Relaxed structures: I4/m Ta4N5(100) on Fm-3m Cu(111)

3 cells of Ta4N5(100) on 16 of Cu(111), with [001] along [1-21]; the film is strained by +2.5% and −1.7% in the plane and +0.1% along its normal. The learned potential PET-MAD placed the film on the substrate, for up to three pairs of terminations. DFT then relaxed up to 6 Å on each side of the interface, with the rest of the substrate held and the rest of the film rigid, and the same atoms of each slab alone.

The interface (96 Cu, 60 N and 48 Ta atoms), relaxed in r2SCAN+rVV10:
204
Lattice="0 4.3716 0 -20.1915 0 0 0 0 38.4" pbc="T T F"
Cu -18.929 0.724 6.716
Cu -16.405 0.724 6.716
Cu -13.881 0.724 6.716
Cu -11.357 0.724 6.716
Cu -8.833 0.724 6.716
Cu -6.309 0.724 6.716
Cu -3.785 0.724 6.716
Cu -1.261 0.724 6.716
Cu -17.667 2.909 6.716
Cu -15.143 2.909 6.716
Cu -12.619 2.909 6.716
Cu -10.095 2.909 6.716
Cu -7.571 2.909 6.716
Cu -5.047 2.909 6.716
Cu -2.523 2.909 6.716
Cu 0.001 2.909 6.716
Cu -17.668 1.452 8.743
Cu -15.144 1.452 8.743
Cu -12.62 1.452 8.743
Cu -10.096 1.452 8.743
Cu -7.572 1.452 8.743
Cu -5.048 1.452 8.743
Cu -2.524 1.452 8.743
Cu 0 1.452 8.743
Cu -18.93 3.638 8.743
Cu -16.406 3.638 8.743
Cu -13.882 3.638 8.743
Cu -11.358 3.638 8.743
Cu -8.834 3.638 8.743
Cu -6.31 3.638 8.743
Cu -3.786 3.638 8.743
Cu -1.262 3.638 8.743
Cu -20.187 0.002 10.776
Cu -17.663 0.002 10.776
Cu -15.139 0.002 10.776
Cu -12.615 0.002 10.776
Cu -10.091 0.002 10.776
Cu -7.567 0.002 10.776
Cu -5.043 0.002 10.776
Cu -2.519 0.002 10.776
Cu -18.925 2.188 10.776
Cu -16.401 2.188 10.776
Cu -13.877 2.188 10.776
Cu -11.353 2.188 10.776
Cu -8.829 2.188 10.776
Cu -6.305 2.188 10.776
Cu -3.781 2.188 10.776
Cu -1.257 2.188 10.776
Cu -16.37 0.699 12.832
Cu -13.909 0.695 12.831
Cu -8.806 0.722 12.817
Cu -3.8 0.748 12.838
Cu -1.276 0.713 12.807
Cu -18.914 0.776 12.769
Cu -11.35 0.775 12.773
Cu -17.637 2.917 12.812
Cu -12.633 2.929 12.814
Cu -10.077 2.928 12.82
Cu -0.011 2.942 12.804
Cu -6.293 0.757 12.852
Cu -15.139 2.882 12.907
Cu -7.561 2.942 12.858
Cu -5.045 2.928 12.856
Cu -2.533 2.921 12.858
Cu -18.91 3.747 14.726
Cu -11.36 3.758 14.748
Cu -17.568 1.431 14.804
Cu -12.703 1.438 14.771
Cu -10.026 1.432 14.823
Cu -0.035 1.474 14.765
Cu -2.484 1.415 14.859
Cu -7.588 1.486 14.865
Cu -6.309 3.714 14.908
Cu -3.775 3.703 14.913
Cu -15.133 1.431 15.019
Cu -5.023 1.53 14.971
Cu -16.396 3.623 14.983
Cu -13.894 3.594 14.991
Cu -8.866 3.625 14.962
Cu -1.279 3.591 14.965
Cu -18.875 2.276 16.516
Cu -11.414 2.259 16.491
Cu -20.12 0.104 16.799
Cu -12.633 0.075 16.91
Cu -7.694 0.089 16.944
Cu -6.521 2.276 16.883
Cu -3.387 2.308 16.872
Cu -17.619 0.077 16.994
Cu -5.018 0.071 16.973
Cu -15.105 0.043 17.12
Cu -10.176 0.07 17.108
Cu -2.312 0.126 17.164
Cu -16.34 2.239 17.154
Cu -9.019 2.254 17.216
Cu -13.888 2.24 17.32
Cu -0.987 2.296 17.47
N -11.483 0.047 18.806
N -18.313 0.054 18.857
N -4.787 0.051 18.89
Ta -18.356 2.236 18.943
Ta -11.505 2.233 18.928
Ta -4.828 2.228 18.97
Ta -13.552 0.049 19.527
Ta -6.832 0.042 19.549
Ta -0.166 0.055 19.545
N -13.463 2.235 19.527
N -6.75 2.234 19.589
N -0.083 2.241 19.581
Ta -15.464 2.235 19.97
Ta -8.709 2.23 20.089
Ta -2.061 2.24 20.082
N -8.869 0.046 20.233
N -15.599 0.051 20.194
N -2.179 0.053 20.239
Ta -10.941 0.048 20.871
Ta -4.237 0.047 20.902
Ta -17.687 0.051 20.866
N -17.514 2.238 20.872
N -10.79 2.233 20.905
N -4.114 2.235 20.933
N -12.879 0.049 21.523
N -6.17 0.048 21.54
N -19.616 0.051 21.524
N -14.962 2.238 22.111
N -1.498 2.239 22.146
N -8.222 2.234 22.154
Ta -8.073 0.048 22.279
Ta -14.803 0.051 22.255
Ta -1.342 0.052 22.283
N -10.141 0.049 22.9
N -16.86 0.051 22.895
N -3.404 0.05 22.914
Ta -16.939 2.236 23.007
Ta -10.222 2.234 23.014
Ta -3.493 2.237 23.018
Ta -18.919 0.049 23.506
Ta -12.192 0.049 23.513
Ta -5.464 0.047 23.524
N -18.988 2.234 23.645
N -12.263 2.233 23.646
N -5.532 2.232 23.656
Ta -14.341 2.248 24.22
Ta -7.611 2.248 24.22
Ta -0.88 2.248 24.22
N -14.219 0.058 24.353
N -7.488 0.058 24.353
N -0.758 0.058 24.353
N -16.253 2.232 24.961
N -9.522 2.232 24.961
N -2.792 2.232 24.961
N -18.288 0.038 25.572
N -11.558 0.038 25.572
N -4.827 0.038 25.572
Ta -18.17 2.215 25.701
Ta -11.439 2.215 25.701
Ta -4.709 2.215 25.701
N -13.521 2.245 26.274
N -6.79 2.245 26.274
N -0.06 2.245 26.274
Ta -13.59 0.052 26.422
Ta -6.86 0.052 26.422
Ta -0.129 0.052 26.422
N -15.656 0.046 26.951
N -8.926 0.046 26.951
N -2.195 0.046 26.951
Ta -15.558 2.232 26.957
Ta -8.828 2.232 26.957
Ta -2.097 2.232 26.957
Ta -17.653 0.045 27.619
Ta -10.923 0.045 27.619
Ta -4.192 0.045 27.619
N -17.551 2.231 27.765
N -10.82 2.231 27.765
N -4.09 2.231 27.765
N -19.616 0.041 28.408
N -12.886 0.041 28.408
N -6.155 0.041 28.408
Ta -14.9 0.043 29.069
Ta -8.17 0.043 29.069
Ta -1.439 0.043 29.069
N -14.968 2.23 29.089
N -8.238 2.23 29.089
N -1.507 2.23 29.089
N -16.927 0.05 29.728
N -10.196 0.05 29.728
N -3.466 0.05 29.728
Ta -17 2.238 30.118
Ta -10.27 2.238 30.118
Ta -3.539 2.238 30.118
Ta -18.986 0.044 30.226
Ta -12.255 0.044 30.226
Ta -5.525 0.044 30.226
N -18.955 2.234 30.685
N -12.225 2.234 30.685
N -5.494 2.234 30.685
Ta -14.27 2.227 30.963
Ta -7.539 2.227 30.963
Ta -0.809 2.227 30.963
N -14.133 0.047 31.096
N -7.403 0.047 31.096
N -0.672 0.047 31.096
N -16.062 2.239 31.716
N -9.332 2.239 31.716
N -2.601 2.239 31.716

The strained slab of I4/m Ta4N5(100) alone (60 N and 48 Ta atoms), relaxed in r2SCAN+rVV10:
108
Lattice="0 4.3716 0 -20.1915 0 0 0 0 26.88" pbc="T T F"
N -18.314 0.068 6.936
N -11.584 0.068 6.936
N -4.853 0.067 6.936
Ta -18.337 2.248 7.259
Ta -11.607 2.248 7.259
Ta -4.876 2.249 7.259
N -13.587 2.253 7.536
N -6.857 2.253 7.536
N -0.126 2.252 7.536
Ta -13.486 0.066 7.935
Ta -6.755 0.066 7.935
Ta -0.025 0.066 7.935
N -15.574 0.07 8.367
N -8.844 0.07 8.367
N -2.113 0.07 8.367
Ta -15.434 2.258 8.472
Ta -8.704 2.258 8.472
Ta -1.974 2.257 8.472
Ta -17.58 0.063 9.008
Ta -10.85 0.063 9.008
Ta -4.12 0.064 9.008
N -17.608 2.249 9.11
N -10.877 2.249 9.11
N -4.147 2.25 9.11
N -19.575 0.067 9.793
N -12.844 0.067 9.793
N -6.114 0.067 9.793
N -14.928 2.251 10.414
N -8.197 2.251 10.414
N -1.467 2.251 10.414
Ta -14.827 0.065 10.494
Ta -8.097 0.065 10.494
Ta -1.366 0.065 10.494
N -16.859 0.065 11.104
N -10.129 0.065 11.104
N -3.398 0.065 11.103
Ta -16.976 2.25 11.216
Ta -10.245 2.25 11.216
Ta -3.515 2.25 11.216
Ta -18.896 0.064 11.739
Ta -12.165 0.064 11.739
Ta -5.435 0.064 11.739
N -18.996 2.249 11.883
N -12.265 2.249 11.883
N -5.535 2.249 11.883
Ta -14.339 2.263 12.438
Ta -7.609 2.263 12.438
Ta -0.878 2.263 12.438
N -14.217 0.073 12.572
N -7.486 0.073 12.572
N -0.756 0.073 12.572
N -16.251 2.247 13.18
N -9.52 2.247 13.18
N -2.79 2.247 13.18
N -18.287 0.053 13.79
N -11.556 0.053 13.79
N -4.826 0.053 13.79
Ta -18.168 2.23 13.92
Ta -11.437 2.23 13.92
Ta -4.707 2.23 13.92
N -13.519 2.26 14.492
N -6.788 2.26 14.492
N -0.058 2.26 14.492
Ta -13.588 0.067 14.641
Ta -6.858 0.067 14.641
Ta -0.127 0.067 14.641
N -15.654 0.061 15.17
N -8.924 0.061 15.17
N -2.193 0.061 15.17
Ta -15.556 2.247 15.176
Ta -8.826 2.247 15.176
Ta -2.095 2.247 15.176
Ta -17.651 0.06 15.837
Ta -10.921 0.06 15.837
Ta -4.19 0.06 15.837
N -17.549 2.246 15.984
N -10.819 2.246 15.984
N -4.088 2.246 15.984
N -19.614 0.056 16.627
N -12.884 0.056 16.627
N -6.153 0.056 16.627
Ta -14.898 0.058 17.288
Ta -8.168 0.058 17.288
Ta -1.437 0.058 17.288
N -14.966 2.245 17.308
N -8.236 2.245 17.308
N -1.506 2.245 17.308
N -16.925 0.065 17.947
N -10.194 0.065 17.947
N -3.464 0.065 17.947
Ta -16.998 2.253 18.337
Ta -10.268 2.253 18.337
Ta -3.538 2.253 18.337
Ta -18.984 0.059 18.445
Ta -12.253 0.059 18.445
Ta -5.523 0.059 18.445
N -18.953 2.249 18.904
N -12.223 2.249 18.904
N -5.492 2.249 18.904
Ta -14.268 2.242 19.182
Ta -7.537 2.242 19.182
Ta -0.807 2.242 19.182
N -14.132 0.062 19.314
N -7.401 0.062 19.314
N -0.67 0.062 19.314
N -16.061 2.254 19.934
N -9.33 2.254 19.934
N -2.599 2.254 19.934

The interface (96 Cu, 60 N and 48 Ta atoms), relaxed in r2SCAN+rVV10:
204
Lattice="0 4.3716 0 -20.1915 0 0 0 0 38.4" pbc="T T F"
Cu -18.929 0.724 6.862
Cu -16.405 0.724 6.862
Cu -13.881 0.724 6.862
Cu -11.357 0.724 6.862
Cu -8.833 0.724 6.862
Cu -6.309 0.724 6.862
Cu -3.785 0.724 6.862
Cu -1.261 0.724 6.862
Cu -17.667 2.909 6.862
Cu -15.143 2.909 6.862
Cu -12.619 2.909 6.862
Cu -10.095 2.909 6.862
Cu -7.571 2.909 6.862
Cu -5.047 2.909 6.862
Cu -2.523 2.909 6.862
Cu 0.001 2.909 6.862
Cu -17.668 1.452 8.889
Cu -15.144 1.452 8.889
Cu -12.62 1.452 8.889
Cu -10.096 1.452 8.889
Cu -7.572 1.452 8.889
Cu -5.048 1.452 8.889
Cu -2.524 1.452 8.889
Cu 0 1.452 8.889
Cu -18.93 3.638 8.889
Cu -16.406 3.638 8.889
Cu -13.882 3.638 8.889
Cu -11.358 3.638 8.889
Cu -8.834 3.638 8.889
Cu -6.31 3.638 8.889
Cu -3.786 3.638 8.889
Cu -1.262 3.638 8.889
Cu -20.187 0.002 10.922
Cu -17.663 0.002 10.922
Cu -15.139 0.002 10.922
Cu -12.615 0.002 10.922
Cu -10.091 0.002 10.922
Cu -7.567 0.002 10.922
Cu -5.043 0.002 10.922
Cu -2.519 0.002 10.922
Cu -18.925 2.188 10.922
Cu -16.401 2.188 10.922
Cu -13.877 2.188 10.922
Cu -11.353 2.188 10.922
Cu -8.829 2.188 10.922
Cu -6.305 2.188 10.922
Cu -3.781 2.188 10.922
Cu -1.257 2.188 10.922
Cu -18.916 0.732 12.96
Cu -16.382 0.727 12.977
Cu -13.862 0.745 12.981
Cu -8.826 0.735 12.982
Cu -6.308 0.73 12.994
Cu -3.787 0.722 12.964
Cu -1.254 0.694 12.961
Cu -11.345 0.77 12.951
Cu -17.644 2.91 12.96
Cu -15.125 2.926 12.979
Cu -10.081 2.938 12.95
Cu -7.566 2.922 12.992
Cu -5.048 2.912 12.989
Cu -2.517 2.898 12.964
Cu 0.002 2.904 12.978
Cu -12.61 2.955 12.979
Cu -17.642 1.433 14.996
Cu -5.03 1.435 15.031
Cu -2.482 1.418 14.982
Cu -0.028 1.41 14.988
Cu -15.104 1.467 15.03
Cu -12.602 1.54 14.991
Cu -10.074 1.537 14.999
Cu -7.569 1.455 15.043
Cu -18.914 3.626 14.963
Cu -16.377 3.638 15.05
Cu -3.758 3.637 15.015
Cu -11.319 3.748 14.976
Cu -6.309 3.637 15.05
Cu -1.261 3.584 15.065
Cu -13.88 3.696 15.056
Cu -8.816 3.67 15.058
Cu -18.969 2.089 16.926
Cu -10.052 0.111 17.042
Cu -12.623 0.163 17.026
Cu -16.395 2.154 17.021
Cu -3.692 2.159 16.954
Cu -11.377 2.375 16.968
Cu -6.25 2.117 17.083
Cu -8.767 2.248 17.104
Cu -13.847 2.325 17.101
Cu -17.706 4.229 17.053
Cu -20.166 4.302 17.062
Cu -5.034 4.267 17.093
Cu -2.45 4.37 17.099
Cu -15.096 0.031 17.213
Cu -1.199 2.201 17.248
Cu -7.504 4.314 17.182
N -9.184 1.062 18.614
N -15.889 1.239 18.647
N -2.491 1.351 18.595
N -17.905 3.493 19.148
N -11.2 3.322 19.151
N -4.479 3.515 19.157
Ta -11.204 1.15 19.268
Ta -17.896 1.303 19.259
Ta -4.477 1.305 19.29
N -13.14 1.201 19.902
N -19.86 1.27 19.882
N -6.422 1.282 19.89
Ta -19.867 3.45 19.965
Ta -13.146 3.394 19.978
Ta -6.423 3.441 19.979
Ta -1.651 1.287 20.343
Ta -15.116 1.214 20.391
Ta -8.407 1.226 20.353
N -15.199 3.418 20.623
N -8.478 3.397 20.614
N -1.736 3.466 20.596
N -10.422 1.202 21.233
N -17.152 1.261 21.236
N -3.68 1.28 21.23
Ta -17.285 3.45 21.216
Ta -10.559 3.381 21.211
Ta -3.824 3.471 21.212
N -12.495 3.398 21.913
N -19.223 3.455 21.906
N -5.763 3.451 21.91
N -14.552 1.237 22.539
N -7.829 1.229 22.525
N -1.103 1.261 22.515
Ta -0.957 3.451 22.644
Ta -14.416 3.424 22.658
Ta -7.689 3.414 22.653
N -16.476 3.429 23.26
N -9.745 3.413 23.257
N -3.012 3.442 23.254
Ta -16.554 1.244 23.379
Ta -9.82 1.226 23.379
Ta -3.088 1.258 23.379
Ta -18.519 3.437 23.867
Ta -11.785 3.43 23.87
Ta -5.054 3.44 23.868
N -18.591 1.256 24.022
N -11.861 1.256 24.022
N -5.13 1.256 24.022
Ta -13.943 1.227 24.589
Ta -7.213 1.227 24.589
Ta -0.482 1.227 24.589
N -13.821 3.417 24.722
N -7.09 3.417 24.722
N -0.36 3.417 24.722
N -15.855 1.243 25.331
N -9.124 1.243 25.331
N -2.394 1.243 25.331
N -17.89 3.437 25.941
N -11.16 3.437 25.941
N -4.429 3.437 25.941
Ta -17.772 1.26 26.07
Ta -11.041 1.26 26.07
Ta -4.311 1.26 26.07
N -19.866 1.239 26.629
N -13.135 1.239 26.629
N -6.404 1.239 26.629
Ta -19.94 3.428 26.8
Ta -13.209 3.428 26.8
Ta -6.479 3.428 26.8
Ta -15.159 1.245 27.331
Ta -8.428 1.245 27.331
Ta -1.698 1.245 27.331
N -15.264 3.431 27.396
N -8.533 3.431 27.396
N -1.803 3.431 27.396
Ta -17.309 3.426 28.024
Ta -10.579 3.426 28.024
Ta -3.848 3.426 28.024
N -17.231 1.242 28.112
N -10.501 1.242 28.112
N -3.77 1.242 28.112
N -19.297 3.433 28.769
N -12.567 3.433 28.769
N -5.836 3.433 28.769
N -14.49 1.246 29.405
N -7.759 1.246 29.405
N -1.029 1.246 29.405
Ta -14.57 3.433 29.511
Ta -7.839 3.433 29.511
Ta -1.109 3.433 29.511
Ta -16.686 1.25 30.059
Ta -9.956 1.25 30.059
Ta -3.226 1.25 30.059
N -16.567 3.435 30.218
N -9.836 3.435 30.218
N -3.106 3.435 30.218
Ta -18.629 3.433 30.6
Ta -11.899 3.433 30.6
Ta -5.168 3.433 30.6
N -18.557 1.246 30.957
N -11.826 1.246 30.957
N -5.096 1.246 30.957
Ta -13.809 1.244 31.282
Ta -7.078 1.244 31.282
Ta -0.348 1.244 31.282
N -13.805 3.429 31.566
N -7.074 3.429 31.566
N -0.344 3.429 31.566

The strained slab of I4/m Ta4N5(100) alone (60 N and 48 Ta atoms), relaxed in r2SCAN+rVV10:
108
Lattice="0 4.3716 0 -20.1915 0 0 0 0 26.88" pbc="T T F"
N -15.992 1.24 7.024
N -9.262 1.24 7.024
N -2.531 1.24 7.024
N -17.968 3.426 7.525
N -11.238 3.426 7.525
N -4.507 3.426 7.525
Ta -17.807 1.24 7.669
Ta -11.076 1.24 7.669
Ta -4.346 1.24 7.669
N -19.844 1.241 8.125
N -13.114 1.241 8.125
N -6.383 1.241 8.125
Ta -19.812 3.426 8.46
Ta -13.081 3.426 8.46
Ta -6.351 3.426 8.46
Ta -15.09 1.24 8.643
Ta -8.36 1.24 8.643
Ta -1.629 1.24 8.643
N -15.158 3.426 8.965
N -8.428 3.426 8.965
N -1.697 3.426 8.965
N -17.118 1.241 9.582
N -10.388 1.241 9.582
N -3.657 1.241 9.582
Ta -17.207 3.428 9.592
Ta -10.477 3.428 9.592
Ta -3.746 3.428 9.592
N -19.189 3.426 10.303
N -12.459 3.426 10.303
N -5.729 3.426 10.303
N -14.549 1.239 10.89
N -7.818 1.239 10.89
N -1.088 1.239 10.89
Ta -14.44 3.427 11.049
Ta -7.709 3.427 11.049
Ta -0.979 3.427 11.049
Ta -16.526 1.236 11.748
Ta -9.796 1.236 11.748
Ta -3.065 1.236 11.748
N -16.442 3.421 11.668
N -9.711 3.421 11.668
N -2.981 3.421 11.668
Ta -18.485 3.432 12.245
Ta -11.754 3.432 12.245
Ta -5.024 3.432 12.245
N -18.566 1.251 12.396
N -11.836 1.251 12.396
N -5.105 1.251 12.396
Ta -13.918 1.222 12.962
Ta -7.188 1.222 12.962
Ta -0.457 1.222 12.962
N -13.796 3.412 13.095
N -7.065 3.412 13.095
N -0.335 3.412 13.095
N -15.83 1.238 13.704
N -9.099 1.238 13.704
N -2.369 1.238 13.704
N -17.866 3.432 14.314
N -11.135 3.432 14.314
N -4.404 3.432 14.314
Ta -17.747 1.256 14.443
Ta -11.016 1.256 14.443
Ta -4.286 1.256 14.443
N -19.84 1.234 15.002
N -13.11 1.234 15.002
N -6.38 1.234 15.002
Ta -19.915 3.423 15.173
Ta -13.184 3.423 15.173
Ta -6.454 3.423 15.173
Ta -15.134 1.24 15.705
Ta -8.403 1.24 15.705
Ta -1.673 1.24 15.705
N -15.239 3.426 15.769
N -8.508 3.426 15.769
N -1.778 3.426 15.769
Ta -17.284 3.421 16.397
Ta -10.554 3.421 16.397
Ta -3.823 3.421 16.397
N -17.206 1.237 16.485
N -10.476 1.237 16.485
N -3.745 1.237 16.485
N -19.272 3.429 17.142
N -12.542 3.429 17.142
N -5.811 3.429 17.142
N -14.465 1.242 17.778
N -7.734 1.242 17.778
N -1.004 1.242 17.778
Ta -14.545 3.429 17.884
Ta -7.814 3.429 17.884
Ta -1.084 3.429 17.884
Ta -16.662 1.245 18.433
Ta -9.931 1.245 18.433
Ta -3.2 1.245 18.433
N -16.541 3.43 18.591
N -9.811 3.43 18.591
N -3.08 3.43 18.591
Ta -18.604 3.428 18.973
Ta -11.873 3.428 18.973
Ta -5.143 3.428 18.973
N -18.532 1.241 19.33
N -11.801 1.241 19.33
N -5.071 1.241 19.33
Ta -13.784 1.239 19.655
Ta -7.053 1.239 19.655
Ta -0.323 1.239 19.655
N -13.78 3.424 19.939
N -7.049 3.424 19.939
N -0.319 3.424 19.939
